Relaxed structures from a DFT study of gaseous AlF2; name: aluminium difluoride

They can include metastable forms and fragments. An ion may have rearranged or come apart. Learned potentials proposed many of the starting structures.

The cation of AlF2 (1 Al and 2 F atoms, charge +1, singlet), relaxed in ωB97X-D3(BJ):
3
pbc="F F F"
Al 0 0 0
F -1.087 0.656 0.96
F 1.087 -0.656 -0.96

The anion of AlF2 (1 Al and 2 F atoms, charge -1, singlet), relaxed in ωB97X-D3(BJ):
3
pbc="F F F"
Al -0.626 0.143 -0.353
F 0.706 1.199 -0.008
F -0.08 -1.342 0.361
